Relaxed surfaces of Zr10Ga3Bi3 (P-62m)

Miller indices refer to the conventional cell with roughly a = 8.4 Å, c = 5.8 Å. A slab's termination, or an adsorbate's site, needn't be the most stable one. Unless it was free, the lattice is the bulk crystal's, which may come from another functional.

A (10-10) slab (6 Bi, 6 Ga and 20 Zr atoms), relaxed in RPBE:
32
Lattice="5.8114 0 0 0 8.4898 0 0 0 28.2122" pbc="T T F"
Bi 2.906 5.85 7.199
Ga 0 2.491 7.746
Zr 1.406 8.456 8.025
Zr 4.405 8.456 8.025
Zr 2.906 3.274 8.68
Zr 0 5.268 8.795
Zr 2.906 6.286 10.31
Bi 2.906 0.892 10.442
Zr 0 2.135 10.513
Ga 0 7.534 10.46
Zr 2.906 3.242 12.218
Zr 0 5.314 12.264
Zr 1.388 0.054 12.906
Zr 4.423 0.054 12.906
Ga 0 2.642 13.291
Bi 2.906 5.973 13.286
Bi 2.906 1.728 14.926
Ga 0 6.887 14.921
Zr 1.388 4.298 15.306
Zr 4.423 4.298 15.306
Zr 0 1.069 15.948
Zr 2.906 7.487 15.994
Zr 0 6.38 17.699
Ga 0 3.289 17.753
Bi 2.906 5.137 17.77
Zr 2.906 2.041 17.902
Zr 0 1.023 19.418
Zr 2.906 7.518 19.532
Zr 1.406 4.211 20.187
Zr 4.405 4.211 20.187
Ga 0 6.736 20.466
Bi 2.906 1.605 21.013

A (10-10) slab with H added as an adsorbate (12 Bi, 12 Ga, 1 H and 40 Zr atoms), relaxed in RPBE with the first 32 atoms held:
65
Lattice="5.8114 8.4898 0 -5.8114 8.4898 0 0 0 28.2122" pbc="T T F"
Bi -2.906 5.85 5.949
Bi 2.906 5.85 5.949
Ga 0 2.491 6.496
Ga 0 10.981 6.496
Zr -4.405 8.456 6.775
Zr -1.406 8.456 6.775
Zr 1.406 8.456 6.775
Zr 4.405 8.456 6.775
Zr -2.906 11.763 7.43
Zr 2.906 11.763 7.43
Zr 0 5.268 7.545
Zr 0 13.758 7.545
Zr -2.906 6.286 9.06
Zr 2.906 6.286 9.06
Ga 0 7.534 9.21
Bi -2.906 9.382 9.192
Bi 2.906 9.382 9.192
Ga 0 16.023 9.21
Zr 0 2.135 9.263
Zr 0 10.625 9.263
Zr 0 5.314 11.014
Zr -2.906 11.732 10.968
Zr 2.906 11.732 10.968
Zr 0 13.804 11.014
Zr -4.423 8.543 11.656
Zr -1.388 8.543 11.656
Zr 1.388 8.543 11.656
Zr 4.423 8.543 11.656
Ga 0 2.642 12.041
Bi -2.906 5.973 12.036
Bi 2.906 5.973 12.036
Ga 0 11.132 12.041
Ga 0 6.883 13.67
Bi -2.906 10.213 13.678
Bi 2.906 10.216 13.669
Ga 0 15.373 13.67
Zr 1.383 4.293 14.048
Zr -1.383 12.783 14.048
Zr -1.39 4.297 14.058
Zr 1.39 12.787 14.058
Zr -0.002 1.07 14.683
Zr 0.002 9.56 14.683
Zr -2.906 7.482 14.759
Zr 2.906 7.488 14.772
Zr 0.013 6.388 16.447
Zr -0.013 14.878 16.447
Ga -0.013 3.279 16.505
Bi -2.906 5.125 16.53
Bi 2.906 5.11 16.499
Ga 0.013 11.769 16.505
Zr 2.906 10.499 16.641
Zr -2.906 10.508 16.655
Zr 0.015 1.009 18.167
Zr -0.015 9.499 18.167
Zr -2.906 7.495 18.311
Zr 2.906 7.304 18.476
Zr 1.395 4.206 18.924
Zr -1.395 12.696 18.924
Zr -1.442 4.127 18.953
Zr 1.442 12.617 18.953
Ga -0.091 6.69 19.208
Ga 0.091 15.18 19.208
H 2.906 5.536 19.666
Bi 2.906 9.98 19.734
Bi -2.906 10.095 19.764

A (10-10) slab with H added as an adsorbate (12 Bi, 12 Ga, 1 H and 40 Zr atoms), relaxed in RPBE with the first 32 atoms held:
65
Lattice="5.8114 8.4898 0 -5.8114 8.4898 0 0 0 28.2122" pbc="T T F"
Bi -2.906 5.85 5.949
Bi 2.906 5.85 5.949
Ga 0 2.491 6.496
Ga 0 10.981 6.496
Zr -4.405 8.456 6.775
Zr -1.406 8.456 6.775
Zr 1.406 8.456 6.775
Zr 4.405 8.456 6.775
Zr -2.906 11.763 7.43
Zr 2.906 11.763 7.43
Zr 0 5.268 7.545
Zr 0 13.758 7.545
Zr -2.906 6.286 9.06
Zr 2.906 6.286 9.06
Ga 0 7.534 9.21
Bi -2.906 9.382 9.192
Bi 2.906 9.382 9.192
Ga 0 16.023 9.21
Zr 0 2.135 9.263
Zr 0 10.625 9.263
Zr 0 5.314 11.014
Zr -2.906 11.732 10.968
Zr 2.906 11.732 10.968
Zr 0 13.804 11.014
Zr -4.423 8.543 11.656
Zr -1.388 8.543 11.656
Zr 1.388 8.543 11.656
Zr 4.423 8.543 11.656
Ga 0 2.642 12.041
Bi -2.906 5.973 12.036
Bi 2.906 5.973 12.036
Ga 0 11.132 12.041
Ga 0 6.883 13.664
Bi -2.91 10.221 13.676
Bi 2.91 10.221 13.676
Ga 0 15.38 13.664
Zr -1.39 4.299 14.061
Zr 1.39 4.299 14.061
Zr -1.39 12.791 14.053
Zr 1.39 12.791 14.053
Zr -2.89 7.487 14.728
Zr 2.89 7.487 14.728
Zr 0 9.569 14.68
Zr 0 1.052 14.751
Zr 0 6.376 16.445
Zr 0 14.898 16.438
Ga 0 3.29 16.503
Bi -2.915 5.155 16.519
Bi 2.915 5.155 16.519
Ga 0 11.79 16.497
Zr -2.943 10.542 16.65
Zr 2.943 10.542 16.65
Zr 0 9.449 18.068
Zr -2.941 7.537 18.268
Zr 2.941 7.537 18.268
Zr 0 1.214 18.407
Zr -1.427 4.206 18.925
Zr 1.427 4.206 18.925
Zr -1.382 12.763 18.926
Zr 1.382 12.763 18.926
Ga 0 6.714 19.201
Ga 0 15.311 19.204
H 0 2.872 19.733
Bi -2.771 10.115 19.751
Bi 2.771 10.115 19.751

A (10-10) slab with H added as an adsorbate (12 Bi, 12 Ga, 1 H and 40 Zr atoms), relaxed in RPBE with the first 32 atoms held:
65
Lattice="5.8114 8.4898 0 -5.8114 8.4898 0 0 0 28.2122" pbc="T T F"
Bi -2.906 5.85 5.949
Bi 2.906 5.85 5.949
Ga 0 2.491 6.496
Ga 0 10.981 6.496
Zr -4.405 8.456 6.775
Zr -1.406 8.456 6.775
Zr 1.406 8.456 6.775
Zr 4.405 8.456 6.775
Zr -2.906 11.763 7.43
Zr 2.906 11.763 7.43
Zr 0 5.268 7.545
Zr 0 13.758 7.545
Zr -2.906 6.286 9.06
Zr 2.906 6.286 9.06
Ga 0 7.534 9.21
Bi -2.906 9.382 9.192
Bi 2.906 9.382 9.192
Ga 0 16.023 9.21
Zr 0 2.135 9.263
Zr 0 10.625 9.263
Zr 0 5.314 11.014
Zr -2.906 11.732 10.968
Zr 2.906 11.732 10.968
Zr 0 13.804 11.014
Zr -4.423 8.543 11.656
Zr -1.388 8.543 11.656
Zr 1.388 8.543 11.656
Zr 4.423 8.543 11.656
Ga 0 2.642 12.041
Bi -2.906 5.973 12.036
Bi 2.906 5.973 12.036
Ga 0 11.132 12.041
Ga 0 6.885 13.668
Bi -2.902 10.216 13.673
Bi 2.902 10.216 13.673
Ga 0 15.379 13.664
Zr -1.391 4.297 14.057
Zr 1.391 4.297 14.057
Zr -1.389 12.791 14.056
Zr 1.389 12.791 14.056
Zr 0 1.081 14.69
Zr -2.918 7.481 14.748
Zr 2.918 7.481 14.748
Zr 0 9.554 14.708
Zr 0 6.351 16.436
Zr 0 14.877 16.438
Ga 0 3.302 16.516
Bi -2.907 5.125 16.535
Bi 2.907 5.125 16.535
Ga 0 11.791 16.503
Zr -2.9 10.526 16.64
Zr 2.9 10.526 16.64
Zr 0 0.969 18.102
Zr 0 9.566 18.199
Zr -2.882 7.518 18.28
Zr 2.882 7.518 18.28
Zr -1.366 4.241 19.005
Zr 1.366 4.241 19.005
Zr -1.405 12.71 18.956
Zr 1.405 12.71 18.956
Ga 0 6.837 19.16
Ga 0 15.218 19.21
Bi -2.893 10.099 19.733
Bi 2.893 10.099 19.733
H 0 3.98 20.472
